Relaxed structures: In0.4375Al0.5625As0.875Sb0.125/Al0.125Ga0.875As0.3125Sb0.6875 on GaSb(001)

Each layer is strained to the substrate's lattice, and an alloy is one quasirandom cell.

A superlattice of the two layers (Al16As29Ga21In11Sb19), relaxed in r2SCAN:
96
Lattice="8.6394 0 0 0 8.6394 0 0 0 34.5906" pbc="T T T"
Al 4.325 4.342 0.713
In 8.632 4.432 0.691
In 0.055 8.518 0.679
In 4.273 8.636 0.676
As 2.278 4.434 2.116
As 6.359 4.33 2.169
As 2.178 8.537 2.248
Sb 6.474 0.007 2.337
In 2.188 2.203 3.611
Al 6.329 6.343 3.623
Al 2.313 6.45 3.574
Al 6.45 2.314 3.664
Sb 0.002 6.356 4.93
As 8.538 2.295 5.003
As 4.423 2.179 5.098
As 4.325 6.457 5.075
Al 4.373 0.003 6.404
In 8.568 0.069 6.442
Al 4.354 4.312 6.409
Al 8.598 4.239 6.488
As 2.175 4.289 7.615
As 2.275 0.018 7.723
As 6.458 4.307 7.83
As 6.346 0.006 7.94
In 2.204 6.424 9.147
In 2.214 2.205 9.194
Al 6.434 2.192 9.223
Al 6.445 6.441 9.193
As 8.558 2.174 10.54
As 8.552 6.455 10.504
As 4.421 6.34 10.63
As 4.413 2.294 10.66
In 0.039 8.617 12.007
In 4.294 8.636 11.977
Al 4.363 4.317 12.097
In 8.592 4.333 12.091
As 2.272 4.398 13.455
As 2.186 8.558 13.536
As 6.362 4.294 13.606
Sb 6.468 0.019 13.667
Al 2.286 6.456 14.864
In 2.192 2.184 14.968
Al 6.352 6.369 14.969
Al 6.446 2.263 15.07
Sb 0.013 6.452 16.3
As 8.552 2.182 16.396
As 4.306 6.468 16.355
As 4.406 2.17 16.478
Ga 8.617 0.063 17.746
Al 4.414 4.352 17.719
Ga 8.56 4.247 17.763
Ga 4.342 8.608 17.755
As 2.148 0 19.076
Sb 2.16 4.318 19.144
As 6.482 4.344 19.125
As 6.491 8.628 19.108
Ga 6.465 2.157 20.41
Ga 2.175 2.046 20.486
Ga 6.557 6.497 20.495
Ga 2.07 6.585 20.533
Sb 8.625 2.141 21.933
As 8.63 6.508 21.924
Sb 4.334 2.135 21.974
Sb 4.318 6.509 21.984
Ga 0.002 4.429 23.343
Ga 8.624 8.54 23.368
Ga 4.332 0.013 23.517
Ga 4.315 4.311 23.473
Sb 6.526 0.002 24.947
Sb 6.52 4.329 24.945
Sb 2.117 4.324 24.956
Sb 2.113 8.638 24.959
Ga 6.486 6.505 26.437
Al 6.61 2.144 26.507
Ga 2.028 2.158 26.52
Ga 2.148 6.482 26.475
Sb 4.325 2.139 27.938
As 8.62 2.131 27.971
Sb 4.34 6.497 27.958
Sb 8.615 6.493 27.967
Ga 8.544 4.218 29.338
Ga 8.633 0.082 29.446
Al 4.45 4.318 29.451
Ga 4.322 8.638 29.511
As 2.139 0.009 30.826
As 6.499 0.021 30.822
Sb 2.127 4.318 30.761
As 6.536 4.307 30.808
Ga 2.161 2.096 32.184
Ga 6.488 2.164 32.16
Ga 2.054 6.547 32.218
Ga 6.579 6.489 32.166
Sb 4.33 6.407 33.624
As 8.627 6.486 33.602
Sb 0.009 2.146 33.673
Sb 4.319 2.249 33.675
